Relaxed surfaces of Zr3Zn3O (Fd-3m)

Miller indices refer to the conventional cell with roughly a = 12.2 Å. A slab's termination, or an adsorbate's site, needn't be the most stable one. Unless it was free, the lattice is the bulk crystal's, which may come from another functional.

A (111) slab (8 O, 24 Zn and 24 Zr atoms, net moment 3.7 μB), relaxed in r2SCAN with the first 21 atoms held:
56
Lattice="8.5418 0 0 -4.2709 7.3974 0 0 0 28.1245" pbc="T T F"
Zr 2.135 1.853 11.42
Zr 0.537 4.621 11.42
Zr 3.734 4.621 11.42
Zn -2.135 4.566 13.037
Zn -3.52 6.964 13.037
Zn -0.751 6.964 13.037
Zr -0.537 2.156 13.164
Zr 4.808 2.156 13.164
Zr 2.135 6.785 13.164
Zn 2.135 3.699 13.65
Zn 2.135 1.233 14.474
O 6.406 1.233 14.474
Zn 0 4.932 14.474
Zn 4.271 4.932 14.474
Zn -2.135 6.164 15.298
Zr 4.808 0.31 15.785
Zr 8.005 0.31 15.785
Zr 6.406 3.078 15.785
Zn 0.751 2.899 15.911
Zn 3.52 2.899 15.911
Zn 2.135 5.298 15.911
O 2.135 3.699 7.771
Zn 4.344 0.042 7.857
Zn 8.468 0.042 7.857
Zn 6.406 3.614 7.857
Zn 6.406 1.233 8.326
Zr 0.561 2.79 8.762
Zr 3.71 2.79 8.762
Zr 2.135 5.517 8.762
Zn 2.135 0.336 9.012
Zn -0.777 5.38 9.012
Zn 5.048 5.38 9.012
Zr 4.803 0.307 10.621
Zr 8.01 0.307 10.621
Zr 6.406 3.084 10.621
O 0.018 2.476 10.936
O 4.252 2.476 10.936
O 2.135 6.143 10.936
Zn -2.135 6.164 11.042
Zr 2.135 0.621 17.535
Zr -0.53 5.238 17.535
Zr 4.801 5.238 17.535
Zn 2.135 3.699 17.87
O -2.135 3.725 17.951
O -4.248 7.384 17.951
O -0.022 7.384 17.951
Zr -0.561 2.142 18.437
Zr 4.832 2.142 18.437
Zr 2.135 6.813 18.437
Zn 2.135 2.155 19.909
Zn 0.798 4.471 19.909
Zn 3.473 4.471 19.909
Zr -2.135 4.421 20.12
Zr -3.646 7.036 20.12
Zr -0.625 7.036 20.12
Zn 6.406 1.233 20.522

A (110) slab (12 O, 36 Zn and 36 Zr atoms, net moment 4.7 μB), relaxed in r2SCAN with the first 28 atoms held:
84
Lattice="8.5418 0 0 0 12.0799 0 0 0 26.4279" pbc="T T F"
Zn 2.135 5.509 11.771
Zn 6.406 6.571 11.771
Zr 4.808 1.51 11.984
Zr 8.005 1.51 11.984
Zr 0.537 10.57 11.984
Zr 3.734 10.57 11.984
Zn 2.135 3.02 12.522
O 6.406 3.02 12.522
O 2.135 9.06 12.522
Zn 6.406 9.06 12.522
Zr 4.808 4.53 13.059
Zr 8.005 4.53 13.059
Zr 0.537 7.55 13.059
Zr 3.734 7.55 13.059
Zn 2.135 0.531 13.272
Zn 6.406 11.549 13.272
Zn 0 0 14.657
Zn 4.271 0 14.657
Zr 6.406 2.27 14.657
Zn 0.751 2.489 14.657
Zn 3.52 2.489 14.657
Zr 2.135 5.29 14.657
O 0 6.04 14.657
O 4.271 6.04 14.657
Zr 6.406 6.79 14.657
Zn 5.022 9.591 14.657
Zn 7.791 9.591 14.657
Zr 2.135 9.81 14.657
Zn 2.135 0.647 7.632
Zn 6.406 11.433 7.632
Zr 4.652 4.546 7.928
Zr 8.161 4.546 7.928
Zr 0.381 7.534 7.928
Zr 3.89 7.534 7.928
O 6.406 3.112 8.093
O 2.135 8.968 8.093
Zn 2.135 2.993 8.296
Zn 6.406 9.087 8.296
Zr 4.851 1.562 8.763
Zr 7.962 1.562 8.763
Zr 0.58 10.517 8.763
Zr 3.691 10.517 8.763
Zn 2.135 5.515 8.961
Zn 6.406 6.565 8.961
Zr 2.135 0.661 10.344
Zr 6.406 3.823 10.346
Zr 2.135 8.257 10.346
Zr 6.406 11.419 10.344
O 0 0 10.356
O 4.271 0 10.356
Zn 0.735 3.542 10.422
Zn 3.536 3.542 10.422
Zn 5.006 8.538 10.422
Zn 7.807 8.538 10.422
Zn 0 6.04 10.452
Zn 4.271 6.04 10.452
Zn 2.135 0.508 16.079
Zn 6.406 11.571 16.079
Zr 4.818 4.521 16.241
Zr 7.995 4.521 16.241
Zr 0.547 7.559 16.241
Zr 3.724 7.559 16.241
Zn 2.135 2.989 16.758
O 6.406 3.014 16.779
O 2.135 9.065 16.779
Zn 6.406 9.091 16.758
Zr 4.827 1.525 17.446
Zr 7.985 1.525 17.446
Zr 0.556 10.555 17.446
Zr 3.714 10.555 17.446
Zn 2.135 5.513 17.512
Zn 6.406 6.567 17.512
Zn 0 6.04 18.701
Zn 4.271 6.04 18.701
O 0 0 18.834
O 4.271 0 18.834
Zr 2.135 0.714 18.926
Zn 0.784 3.576 18.857
Zn 3.487 3.576 18.857
Zr 6.406 3.849 18.856
Zr 2.135 8.231 18.856
Zn 5.055 8.504 18.857
Zn 7.757 8.504 18.857
Zr 6.406 11.366 18.926

A (311) slab (12 O, 36 Zn and 36 Zr atoms, net moment 3.8 μB), relaxed in r2SCAN with the first 31 atoms held:
84
Lattice="8.5418 0 0 -4.2709 14.1649 0 0 0 26.9973" pbc="T T F"
Zr 0.537 10.788 11.987
Zr 3.734 10.788 11.987
Zn 2.135 6.247 12.103
Zn 2.135 0.644 12.213
O 6.406 0.644 12.213
Zn 0 7.726 12.213
Zn 4.271 7.726 12.213
Zn -2.135 9.205 12.323
Zr -0.537 4.665 12.439
Zr 4.808 4.665 12.439
Zn 2.135 8.753 13.283
Zr 0.537 13.679 13.35
Zr 3.734 13.679 13.35
Zr -2.135 11.909 13.355
Zn 0.751 2.349 13.604
Zn 3.52 2.349 13.604
Zr 6.406 2.256 13.802
Zn 2.135 4.507 14.034
O 6.406 4.507 14.034
O 0 11.589 14.034
O 4.271 11.589 14.034
Zr 6.406 6.758 14.266
Zn 0.751 6.665 14.464
Zn 3.52 6.665 14.464
Zr -0.537 9.5 14.718
Zr 4.808 9.5 14.718
Zr 2.135 11.27 14.713
Zn 2.135 0.262 14.784
Zr -0.537 4.349 15.629
Zr 4.808 4.349 15.629
Zn 2.135 13.974 15.745
Zn 2.135 13.27 7.757
Zr 0.587 3.127 8.436
Zr 3.684 3.127 8.436
Zn 6.406 1.554 8.648
Zn -2.135 12.78 8.567
Zn -0.006 0.06 8.676
Zn 4.277 0.06 8.676
Zr 0.437 11.248 8.882
Zr 3.834 11.248 8.882
Zn 2.135 1.085 9.667
Zr 0.536 6.044 9.683
Zr 3.735 6.044 9.683
Zr 6.406 4.15 9.806
Zn -0.731 8.779 9.942
Zn 5.001 8.779 9.942
Zr 2.135 8.627 10.297
O 2.135 10.913 10.32
O 0.045 3.876 10.423
O 4.226 3.876 10.423
Zn -2.135 10.938 10.436
Zr 2.135 13.144 10.65
Zn -3.528 13.11 10.888
Zn -0.743 13.11 10.888
Zr 4.807 1.759 11.039
Zr 8.005 1.759 11.039
Zn 6.406 6.742 11.047
Zr 2.135 3.59 11.099
Zn 0.018 1.3 15.82
Zn 4.253 1.3 15.82
Zn 2.135 2.788 15.924
O -2.135 8.4 15.905
Zn 2.135 8.225 15.982
Zr -0.478 12.394 16.173
Zr 4.749 12.394 16.173
Zn 6.406 2.354 16.782
Zr 2.135 5.377 16.993
Zr -0.541 7.224 16.96
Zr 4.812 7.224 16.96
Zn 0.779 9.998 17.176
Zn 3.492 9.998 17.176
Zr -2.135 10.109 17.358
Zn 2.135 12.177 17.525
O -2.135 12.284 17.576
Zr 2.135 0.278 17.843
O 0.042 5.174 17.753
O 4.229 5.174 17.753
Zn 5.074 0.296 18.035
Zn 7.738 0.296 18.035
Zr 6.406 4.896 18.209
Zr 0.548 3.026 18.32
Zr 3.722 3.026 18.32
O 2.135 1.986 19.106
Zn 6.406 2.366 19.301

A (100) slab (8 O, 24 Zn and 24 Zr atoms, net moment 1.3 μB), relaxed in r2SCAN with the first 21 atoms held:
56
Lattice="8.5418 0 0 0 8.5418 0 0 0 26.3201" pbc="T T F"
Zr 6.406 0 11.28
Zn 0.751 0 11.499
Zn 3.52 0 11.499
Zn 2.135 2.135 12.03
O 6.406 2.135 12.03
Zn 2.135 6.406 12.03
O 6.406 6.406 12.03
Zn 0.751 4.271 12.561
Zn 3.52 4.271 12.561
Zr 6.406 4.271 12.78
Zr 4.808 1.598 13.54
Zr 8.005 1.598 13.54
Zr 4.808 6.944 13.54
Zr 8.005 6.944 13.54
Zr 2.135 0 14.3
Zn 2.135 2.886 14.519
Zn 2.135 5.656 14.519
O 0 0 15.05
O 4.271 0 15.05
Zn 0 4.271 15.05
Zn 4.271 4.271 15.05
Zr 0.568 2.726 7.551
Zr 3.703 2.726 7.551
Zr 0.568 5.815 7.551
Zr 3.703 5.815 7.551
Zr 6.406 4.271 8.326
Zn 6.406 1.381 8.381
Zn 6.406 7.161 8.381
Zn 4.34 0 9.021
Zn 8.472 0 9.021
O 0.052 4.271 9.051
O 4.219 4.271 9.051
Zn 2.135 1.364 9.539
Zn 2.135 7.177 9.539
Zr 2.135 4.271 9.814
Zr 4.808 2.641 10.471
Zr 8.004 2.641 10.471
Zr 4.808 5.9 10.471
Zr 8.004 5.9 10.471
Zn 6.406 2.89 15.475
Zn 6.406 5.652 15.475
Zr 6.406 0 15.704
Zr 0.485 1.655 16.616
Zr 3.786 1.655 16.616
Zr 0.485 6.887 16.616
Zr 3.786 6.887 16.616
Zr 2.135 4.271 17.31
Zn 5.065 4.271 17.484
Zn 7.747 4.271 17.484
O 2.135 2.081 17.938
Zn 6.406 2.108 17.883
Zn 6.406 6.434 17.883
O 2.135 6.46 17.938
Zn 5.114 0 18.466
Zn 7.699 0 18.466
Zr 2.135 0 18.578
